Tetragonal CuSbSiTe4 from first principles

This crystal was derived from CuInSiTe4 (I-4; itself a constructed crystal) by replacing In by Sb.

Method
Structure relaxed by r2SCAN in our DFT code. Relaxed separately: PBEsol (our DFT code) and the hybrid B3LYP (VASP).

Computing times, on virtual CPUs of a shared AMD EPYC server
Method | k-points | One run
r2SCAN (our DFT code) | 6×6×6 | 1.7 min on 1 CPU
PBEsol (our DFT code) | 6×6×6 | 68 s on 1 CPU
MS2 (GPAW) | 6×6×6 | not given
v2-sregTM (VASP) | 6×6×6 | not given
B3LYP (VASP) | 3×3×3 | not given
HSE06 (our DFT code) | 3×3×3 | 89 s on 1 CPU
One run is the wall time to compute the 7-atom cell from scratch, at fixed geometry with those k-points, plus any analysis of its bands, orbitals and charges, which differs between methods. Semilocal runs correct the energies, forces and stresses of B3LYP (VASP) and HSE06 (our DFT code) for a coarse k-mesh, and a single run's time leaves them out.

A machine-learned potential finds that this structure, once disturbed, distorts and gains at least 34 meV per atom. B3LYP is a global hybrid with parameters that were fitted to molecules.

Structure
The crystal is tetragonal, I-4 (No. 82), with a = 6.583 Å, c = 10.827 Å. Its sites are Si 2d (1/2, 0, 1/4); Cu 2a (0, 0, 0); Sb 2b (0, 0, 1/2); Te 8g (0.290, 0.268, 0.3587). Si has 4 Te at 2.53 Å; Cu has 4 Te at 2.56 Å; Sb has 4 Te at 3.02 Å.

Properties
Property | r2SCAN | PBEsol | B3LYP
Formation energy (eV/atom) | −0.005 | 0.060 | n/a
Volume per atom (Å³) | 33.52 | 31.29 | 36.00
Highest TO phonon at Γ (cm⁻¹) | 346 | 351 | n/a

It has no band gap in r2SCAN. PBEsol+D3(BJ) in the program GPAW has no result, as it relaxes the crystal to another structure. The machine-learned potential SevenNet-0 has no result, as it relaxes the crystal to another structure.

Stability
At 0 K, r2SCAN finds no imaginary vibration at the zone centre, though PBEsol finds it unstable against strain.